Relaxed surfaces of Ba2Ti2O5 (P4/mmm)

Miller indices refer to the conventional cell with roughly a = 4.0 Å, c = 8.1 Å. A slab's termination, or an adsorbate's site, needn't be the most stable one. Unless it was free, the lattice is the bulk crystal's, which may come from another functional.

A (001) slab with N added as an adsorbate (8 Ba, 1 N, 20 O and 8 Ti atoms, net moment 3.4 μB), relaxed in RPBE with the first 29 atoms held:
37
Lattice="5.7021 0 0 0 5.7021 0 0 0 32.4699" pbc="T T F"
Ba 0 0 6.937
O 1.4 1.4 8.665
O 4.302 1.4 8.665
O 1.4 4.302 8.665
O 4.302 4.302 8.665
Ti 2.851 0 8.864
Ti 0 2.851 8.864
O 2.851 0 10.804
O 0 2.851 10.804
Ba 2.851 2.851 10.752
Ba 0 0 10.878
Ti 2.851 0 12.814
Ti 0 2.851 12.814
O 1.425 1.425 12.959
O 4.277 1.425 12.959
O 1.425 4.277 12.959
O 4.277 4.277 12.959
Ba 0 0 15.001
Ba 2.851 2.851 14.969
O 1.426 1.426 17.011
O 4.276 1.426 17.011
O 1.426 4.276 17.011
O 4.276 4.276 17.011
Ti 2.851 0 17.156
Ti 0 2.851 17.156
Ba 2.851 2.851 19.092
Ba 0 0 19.218
O 2.851 0 19.166
O 0 2.851 19.166
Ti 2.851 5.701 21.085
O 1.514 1.398 21.301
O 4.188 1.398 21.301
O 1.514 4.307 21.302
O 4.188 4.307 21.302
Ti 0 2.849 21.601
Ba 2.851 2.849 23.206
N 0 2.847 23.357

A (001) slab (8 Ba, 20 O and 8 Ti atoms), relaxed in RPBE with the first 29 atoms held:
36
Lattice="5.7021 0 0 0 5.7021 0 0 0 32.4699" pbc="T T F"
Ba 0 0 6.937
O 1.4 1.4 8.665
O 4.302 1.4 8.665
O 1.4 4.302 8.665
O 4.302 4.302 8.665
Ti 2.851 0 8.864
Ti 0 2.851 8.864
O 2.851 0 10.804
O 0 2.851 10.804
Ba 2.851 2.851 10.752
Ba 0 0 10.878
Ti 2.851 0 12.814
Ti 0 2.851 12.814
O 1.425 1.425 12.959
O 4.277 1.425 12.959
O 1.425 4.277 12.959
O 4.277 4.277 12.959
Ba 0 0 15.001
Ba 2.851 2.851 14.969
O 1.426 1.426 17.011
O 4.276 1.426 17.011
O 1.426 4.276 17.011
O 4.276 4.276 17.011
Ti 2.851 0 17.156
Ti 0 2.851 17.156
Ba 2.851 2.851 19.092
Ba 0 0 19.218
O 2.851 0 19.166
O 0 2.851 19.166
Ti 0 2.85 21.104
Ti 2.851 5.701 21.104
O 1.452 1.453 21.302
O 4.25 1.453 21.302
O 1.452 4.251 21.303
O 4.25 4.251 21.303
Ba 2.851 2.851 23.028

A (001) slab with H added as an adsorbate (8 Ba, 1 H, 20 O and 8 Ti atoms, net moment 1.1 μB), relaxed in RPBE with the first 29 atoms held:
37
Lattice="5.7021 0 0 0 5.7021 0 0 0 32.4699" pbc="T T F"
Ba 0 0 6.937
O 1.4 1.4 8.665
O 4.302 1.4 8.665
O 1.4 4.302 8.665
O 4.302 4.302 8.665
Ti 2.851 0 8.864
Ti 0 2.851 8.864
O 2.851 0 10.804
O 0 2.851 10.804
Ba 2.851 2.851 10.752
Ba 0 0 10.878
Ti 2.851 0 12.814
Ti 0 2.851 12.814
O 1.425 1.425 12.959
O 4.277 1.425 12.959
O 1.425 4.277 12.959
O 4.277 4.277 12.959
Ba 0 0 15.001
Ba 2.851 2.851 14.969
O 1.426 1.426 17.011
O 4.276 1.426 17.011
O 1.426 4.276 17.011
O 4.276 4.276 17.011
Ti 2.851 0 17.156
Ti 0 2.851 17.156
Ba 2.851 2.851 19.092
Ba 0 0 19.218
O 2.851 0 19.166
O 0 2.851 19.166
Ti 0 2.851 21.051
Ti 2.851 0 21.235
O 1.435 1.475 21.282
O 4.267 1.475 21.282
O 1.435 4.228 21.282
O 4.267 4.228 21.282
Ba 2.851 2.851 23.029
H 2.851 0 23.177

A (001) slab with OH added as an adsorbate (8 Ba, 1 H, 21 O and 8 Ti atoms, net moment 1 μB), relaxed in RPBE with the first 29 atoms held:
38
Lattice="5.7021 0 0 0 5.7021 0 0 0 32.4699" pbc="T T F"
Ba 0 0 6.937
O 1.4 1.4 8.665
O 4.302 1.4 8.665
O 1.4 4.302 8.665
O 4.302 4.302 8.665
Ti 2.851 0 8.864
Ti 0 2.851 8.864
O 2.851 0 10.804
O 0 2.851 10.804
Ba 2.851 2.851 10.752
Ba 0 0 10.878
Ti 2.851 0 12.814
Ti 0 2.851 12.814
O 1.425 1.425 12.959
O 4.277 1.425 12.959
O 1.425 4.277 12.959
O 4.277 4.277 12.959
Ba 0 0 15.001
Ba 2.851 2.851 14.969
O 1.426 1.426 17.011
O 4.276 1.426 17.011
O 1.426 4.276 17.011
O 4.276 4.276 17.011
Ti 2.851 0 17.156
Ti 0 2.851 17.156
Ba 2.851 2.851 19.092
Ba 0 0 19.218
O 2.851 0 19.166
O 0 2.851 19.166
Ti 0.088 2.851 21.067
Ti 2.955 0 21.223
O 4.196 1.446 21.264
O 1.365 1.488 21.281
O 1.365 4.214 21.281
O 4.196 4.256 21.264
Ba 2.894 2.851 23.106
O 2.668 0 23.33
H 1.694 0 23.371

A (001) slab with C added as an adsorbate (8 Ba, 1 C, 20 O and 8 Ti atoms, net moment 1.9 μB), relaxed in RPBE with the first 29 atoms held:
37
Lattice="5.7021 0 0 0 5.7021 0 0 0 32.4699" pbc="T T F"
Ba 0 0 6.937
O 1.4 1.4 8.665
O 4.302 1.4 8.665
O 1.4 4.302 8.665
O 4.302 4.302 8.665
Ti 2.851 0 8.864
Ti 0 2.851 8.864
O 2.851 0 10.804
O 0 2.851 10.804
Ba 2.851 2.851 10.752
Ba 0 0 10.878
Ti 2.851 0 12.814
Ti 0 2.851 12.814
O 1.425 1.425 12.959
O 4.277 1.425 12.959
O 1.425 4.277 12.959
O 4.277 4.277 12.959
Ba 0 0 15.001
Ba 2.851 2.851 14.969
O 1.426 1.426 17.011
O 4.276 1.426 17.011
O 1.426 4.276 17.011
O 4.276 4.276 17.011
Ti 2.851 0 17.156
Ti 0 2.851 17.156
Ba 2.851 2.851 19.092
Ba 0 0 19.218
O 2.851 0 19.166
O 0 2.851 19.166
O 4.463 4.463 21.063
Ti 5.624 2.737 21.218
Ti 2.737 5.624 21.218
O 4.162 1.58 21.322
O 1.58 4.162 21.322
O 1.345 1.345 21.407
C 4.333 4.333 22.409
Ba 2.638 2.638 23.304

A (001) slab with C added as an adsorbate (8 Ba, 1 C, 20 O and 8 Ti atoms, net moment 1 μB), relaxed in RPBE with the first 29 atoms held:
37
Lattice="5.7021 0 0 0 5.7021 0 0 0 32.4699" pbc="T T F"
Ba 0 0 6.937
O 1.4 1.4 8.665
O 4.302 1.4 8.665
O 1.4 4.302 8.665
O 4.302 4.302 8.665
Ti 2.851 0 8.864
Ti 0 2.851 8.864
O 2.851 0 10.804
O 0 2.851 10.804
Ba 2.851 2.851 10.752
Ba 0 0 10.878
Ti 2.851 0 12.814
Ti 0 2.851 12.814
O 1.425 1.425 12.959
O 4.277 1.425 12.959
O 1.425 4.277 12.959
O 4.277 4.277 12.959
Ba 0 0 15.001
Ba 2.851 2.851 14.969
O 1.426 1.426 17.011
O 4.276 1.426 17.011
O 1.426 4.276 17.011
O 4.276 4.276 17.011
Ti 2.851 0 17.156
Ti 0 2.851 17.156
Ba 2.851 2.851 19.092
Ba 0 0 19.218
O 2.851 0 19.166
O 0 2.851 19.166
Ti 2.851 0.058 21.069
O 1.505 1.339 21.305
O 4.198 1.339 21.305
O 1.492 4.231 21.322
O 4.211 4.231 21.322
Ti 0 2.965 21.495
Ba 2.851 2.823 23.242
C 0 2.801 23.48

A (001) slab with O added as an adsorbate (8 Ba, 21 O and 8 Ti atoms, net moment 1.8 μB), relaxed in RPBE with the first 29 atoms held:
37
Lattice="5.7021 0 0 0 5.7021 0 0 0 32.4699" pbc="T T F"
Ba 0 0 6.937
O 1.4 1.4 8.665
O 4.302 1.4 8.665
O 1.4 4.302 8.665
O 4.302 4.302 8.665
Ti 2.851 0 8.864
Ti 0 2.851 8.864
O 2.851 0 10.804
O 0 2.851 10.804
Ba 2.851 2.851 10.752
Ba 0 0 10.878
Ti 2.851 0 12.814
Ti 0 2.851 12.814
O 1.425 1.425 12.959
O 4.277 1.425 12.959
O 1.425 4.277 12.959
O 4.277 4.277 12.959
Ba 0 0 15.001
Ba 2.851 2.851 14.969
O 1.426 1.426 17.011
O 4.276 1.426 17.011
O 1.426 4.276 17.011
O 4.276 4.276 17.011
Ti 2.851 0 17.156
Ti 0 2.851 17.156
Ba 2.851 2.851 19.092
Ba 0 0 19.218
O 2.851 0 19.166
O 0 2.851 19.166
Ti 5.652 2.851 21.042
O 1.502 1.496 21.326
O 4.383 1.512 21.342
O 1.502 4.206 21.326
O 4.383 4.19 21.342
Ti 2.732 0 21.528
Ba 2.898 2.851 23.129
O 2.864 0 23.275

A (001) slab with CO added as an adsorbate (8 Ba, 1 C, 21 O and 8 Ti atoms, net moment 1.4 μB), relaxed in RPBE with the first 29 atoms held:
38
Lattice="5.7021 0 0 0 5.7021 0 0 0 32.4699" pbc="T T F"
Ba 0 0 6.937
O 1.4 1.4 8.665
O 4.302 1.4 8.665
O 1.4 4.302 8.665
O 4.302 4.302 8.665
Ti 2.851 0 8.864
Ti 0 2.851 8.864
O 2.851 0 10.804
O 0 2.851 10.804
Ba 2.851 2.851 10.752
Ba 0 0 10.878
Ti 2.851 0 12.814
Ti 0 2.851 12.814
O 1.425 1.425 12.959
O 4.277 1.425 12.959
O 1.425 4.277 12.959
O 4.277 4.277 12.959
Ba 0 0 15.001
Ba 2.851 2.851 14.969
O 1.426 1.426 17.011
O 4.276 1.426 17.011
O 1.426 4.276 17.011
O 4.276 4.276 17.011
Ti 2.851 0 17.156
Ti 0 2.851 17.156
Ba 2.851 2.851 19.092
Ba 0 0 19.218
O 2.851 0 19.166
O 0 2.851 19.166
Ti 5.701 2.851 21.054
O 1.409 1.494 21.29
O 4.296 1.494 21.29
O 1.409 4.206 21.29
O 4.297 4.206 21.29
Ti 2.849 0.002 21.37
Ba 2.851 2.851 23.055
C 2.856 0 23.427
O 2.865 5.7 24.64

A (001) slab with Cl added as an adsorbate (8 Ba, 1 Cl, 20 O and 8 Ti atoms, net moment 1.2 μB), relaxed in RPBE with the first 29 atoms held:
37
Lattice="5.7021 0 0 0 5.7021 0 0 0 32.4699" pbc="T T F"
Ba 0 0 6.937
O 1.4 1.4 8.665
O 4.302 1.4 8.665
O 1.4 4.302 8.665
O 4.302 4.302 8.665
Ti 2.851 0 8.864
Ti 0 2.851 8.864
O 2.851 0 10.804
O 0 2.851 10.804
Ba 2.851 2.851 10.752
Ba 0 0 10.878
Ti 2.851 0 12.814
Ti 0 2.851 12.814
O 1.425 1.425 12.959
O 4.277 1.425 12.959
O 1.425 4.277 12.959
O 4.277 4.277 12.959
Ba 0 0 15.001
Ba 2.851 2.851 14.969
O 1.426 1.426 17.011
O 4.276 1.426 17.011
O 1.426 4.276 17.011
O 4.276 4.276 17.011
Ti 2.851 0 17.156
Ti 0 2.851 17.156
Ba 2.851 2.851 19.092
Ba 0 0 19.218
O 2.851 0 19.166
O 0 2.851 19.166
Ti 0 2.851 21.034
Ti 2.851 0 21.128
O 1.438 1.467 21.26
O 4.264 1.467 21.26
O 1.438 4.235 21.26
O 4.264 4.235 21.26
Ba 2.851 2.851 23.108
Cl 2.851 0 24.156

A (001) slab (8 Ba, 20 O and 8 Ti atoms, net moment 0.6 μB), relaxed in r2SCAN:
36
Lattice="5.6201 0 0 0 5.6201 0 0 0 32.1758" pbc="T T F"
Ba 0 0 8.143
O 1.378 1.378 9.9
O 4.242 1.378 9.9
O 1.378 4.242 9.9
O 4.242 4.242 9.9
Ti 2.81 0 10.062
Ti 0 2.81 10.062
Ba 2.81 2.81 11.925
Ba 0 0 12.034
O 2.81 0 11.994
O 0 2.81 11.994
Ti 2.81 0 13.948
Ti 0 2.81 13.948
O 1.404 1.404 14.104
O 4.216 1.404 14.104
O 1.404 4.216 14.104
O 4.216 4.216 14.104
Ba 0 0 16.097
Ba 2.81 2.81 16.071
O 1.405 1.405 18.075
O 4.215 1.405 18.075
O 1.405 4.215 18.075
O 4.215 4.215 18.075
Ti 2.81 0 18.215
Ti 0 2.81 18.215
Ba 2.81 2.81 20.137
Ba 0 0 20.245
O 2.81 0 20.187
O 0 2.81 20.187
Ti 2.81 0 22.113
Ti 0 2.81 22.113
O 1.432 1.432 22.281
O 4.188 1.432 22.281
O 1.432 4.188 22.281
O 4.188 4.188 22.281
Ba 2.81 2.81 24.032

A (001) slab (4 Ba, 10 O and 4 Ti atoms), relaxed in r2SCAN with the first 9 atoms held:
18
Lattice="3.974 0 0 0 3.974 0 0 0 30.1873" pbc="T T F"
Ba 0 0 11.994
O 1.987 1.987 11.994
Ti 1.987 1.987 13.952
O 1.987 0 14.099
O 0 1.987 14.099
Ba 0 0 16.088
O 1.987 0 18.076
O 0 1.987 18.076
Ti 1.987 1.987 18.224
Ba 0 0 7.987
O 1.987 0 9.847
O 0 1.987 9.847
Ti 1.987 1.987 10.015
O 1.987 1.987 20.17
Ba 0 0 20.277
Ti 1.987 1.987 22.077
O 1.987 0 22.154
O 0 1.987 22.154

A (211) slab (24 Ba, 60 O and 24 Ti atoms), relaxed in r2SCAN:
108
Lattice="8.8861 0 0 1.7772 16.7571 0 0 0 26.2207" pbc="T T F"
Ba 8.659 0.103 7.885
O 6.994 2.03 8.379
O 8.153 8.109 8.389
Ti 7.687 9.943 8.479
O 3.282 10.533 8.47
O 2.646 0.012 8.619
Ti 2.528 1.854 8.56
Ba 5.265 4.365 8.647
Ba 1.758 12.605 8.753
O 0.839 2.312 9.005
O 6.162 10.617 9.134
O 8.812 14.923 9.2
O 7.984 4.719 9.263
O 3.539 6.338 9.382
Ti 4.297 14.83 9.415
Ti 7.836 6.542 9.463
Ba 1.866 8.645 9.524
O 8.889 10.739 9.543
O 4.38 12.966 9.515
Ba 5.307 0.348 9.615
Ti 7.876 2.614 9.844
O 2.513 15.071 9.781
O 3.614 2.612 9.85
Ti 4.308 10.837 9.858
O 6.181 6.689 10.102
Ba 7.069 12.99 10.422
O 7.984 0.563 10.473
Ba 1.763 4.693 10.461
O 4.37 8.971 10.597
Ti 4.318 7.051 10.833
O 5.4 15.237 10.841
Ti 9.611 15.408 10.772
O 6.168 2.895 10.868
O 8.893 6.874 10.878
O 2.594 11.198 10.97
Ba 1.712 0.744 11.407
Ba 7.005 9.115 11.512
Ti 4.512 2.895 11.82
O 8.896 3.03 11.767
O 7.997 15.422 11.795
O 2.643 7.066 11.851
O 5.358 11.399 11.871
Ti 9.864 11.235 11.956
O 4.402 0.905 12.114
O 9.73 9.29 12.168
Ba 7.079 5.104 12.326
Ba 3.557 13.45 12.291
O 2.643 3.172 12.606
O 7.984 11.544 12.618
O 1.832 15.63 12.647
Ti 6.241 15.76 12.727
O 5.36 7.289 12.757
Ti 0.927 7.406 12.786
Ba 7.105 1.143 13.079
Ba 3.559 9.489 13.153
Ti 0.85 3.226 13.447
O 5.304 3.342 13.475
Ti 6.2 11.629 13.505
O 8.021 7.46 13.626
O 1.723 11.759 13.586
O 4.457 15.845 13.614
Ba 3.585 5.528 13.906
Ba 8.884 13.939 13.941
O 0.934 1.342 14.065
O 6.262 9.726 14.118
Ti 2.577 16.154 14.276
O 8.021 3.565 14.381
Ti 6.152 7.737 14.411
O 4.444 11.967 14.437
O 7.083 15.99 14.361
O 1.768 7.602 14.466
Ba 3.66 1.518 14.72
Ba 8.952 9.888 14.825
O 9.847 16.191 15.263
Ti 6.347 3.581 15.399
O 1.771 3.758 15.354
O 4.496 7.737 15.364
O 7.041 12.152 15.391
Ti 2.831 11.981 15.459
O 6.294 1.661 15.635
Ba 8.901 5.939 15.771
O 2.68 10.068 15.759
Ba 5.373 14.398 15.809
O 4.484 3.942 16.13
Ti 2.788 8.018 16.388
O 7.05 8.02 16.382
Ti 8.134 16.552 16.374
O 9.928 12.318 16.452
Ba 5.357 10.284 16.616
Ba 8.798 1.987 16.709
O 8.061 14.424 16.717
O 3.552 16.649 16.688
Ti 2.828 4.089 16.769
Ti 8.144 12.559 16.817
O 7.125 4.295 16.85
O 2.68 5.913 16.97
O 3.629 12.466 17.032
O 4.502 0.015 17.098
O 0.938 8.32 17.227
Ba 1.797 14.783 17.479
Ba 5.399 6.267 17.585
O 8.017 10.62 17.613
Ti 8.136 8.778 17.672
O 7.382 0.099 17.762
Ti 2.976 0.688 17.753
O 2.51 2.523 17.843
O 3.67 8.601 17.853
Ba 2.004 10.529 18.347

A (112) slab (20 Ba, 50 O and 20 Ti atoms), relaxed in r2SCAN with the first 32 atoms held:
90
Lattice="5.6201 0 0 0 19.8622 0 0 0 27.384" pbc="T T F"
O 1.405 1.039 12.534
O 4.215 1.039 12.534
O 1.405 10.97 12.534
O 4.215 10.97 12.534
Ba 0 3.57 12.567
O 2.81 3.57 12.567
O 1.405 6.101 12.6
O 4.215 6.101 12.6
Ba 2.81 8.536 12.567
Ba 0 13.501 12.567
O 2.81 13.501 12.567
O 1.405 16.032 12.6
O 4.215 16.032 12.6
Ba 2.81 18.467 12.567
Ti 2.81 5.185 13.675
Ti 2.81 15.116 13.675
Ti 0 0.366 13.775
Ti 0 10.297 13.775
O 0 1.98 14.884
Ba 2.81 1.98 14.884
O 1.405 4.511 14.917
O 4.215 4.511 14.917
Ba 0 6.946 14.884
O 1.405 9.38 14.85
O 4.215 9.38 14.85
O 0 11.911 14.884
Ba 2.81 11.911 14.884
O 1.405 14.442 14.917
O 4.215 14.442 14.917
Ba 0 16.877 14.884
O 1.405 19.311 14.85
O 4.215 19.311 14.85
O 0.013 3.094 7.581
O 0.013 13.025 7.581
Ba 2.803 1.603 7.819
Ba 2.803 11.534 7.819
Ba 0.001 7.164 7.862
Ba 0.001 17.095 7.862
O 2.805 6.799 8.022
O 2.805 16.731 8.022
O 1.48 9.391 8.193
O 4.14 9.388 8.19
O 1.479 19.322 8.193
O 4.14 19.319 8.19
Ti 2.81 8.359 8.922
Ti 2.81 18.29 8.922
Ti 0 3.416 9.286
Ti 0 13.347 9.286
O 0 5.189 9.907
O 0 15.12 9.907
O 1.461 2.626 10.091
O 4.156 2.626 10.085
O 1.461 12.557 10.091
O 4.156 12.557 10.085
Ba 5.618 0.133 10.243
Ba 5.618 10.064 10.243
Ba 2.809 5.306 10.277
O 1.395 7.705 10.345
O 4.226 7.704 10.343
Ba 2.809 15.238 10.277
O 1.394 17.636 10.345
O 4.226 17.635 10.343
Ti 0 6.869 11.402
Ti 0 16.8 11.402
Ti 2.81 1.899 11.527
Ti 2.81 11.83 11.527
Ti 0 3.67 16.031
Ti 2.81 8.705 16.035
Ti 0 13.601 16.031
Ti 2.81 18.636 16.035
Ba 0 0.336 17.135
Ba 2.81 5.313 17.136
Ba 0 10.267 17.135
Ba 2.81 15.244 17.136
O 1.395 2.815 17.288
O 4.225 2.815 17.288
O 1.415 7.798 17.29
O 4.205 7.798 17.29
O 1.395 12.746 17.288
O 4.225 12.746 17.288
O 1.415 17.729 17.29
O 4.205 17.729 17.29
O 2.81 0.344 17.381
O 0 5.284 17.387
O 2.81 10.275 17.381
O 0 15.215 17.387
Ti 0 6.972 18.028
Ti 0 16.903 18.028
Ti 2.81 2.023 18.066
Ti 2.81 11.955 18.066
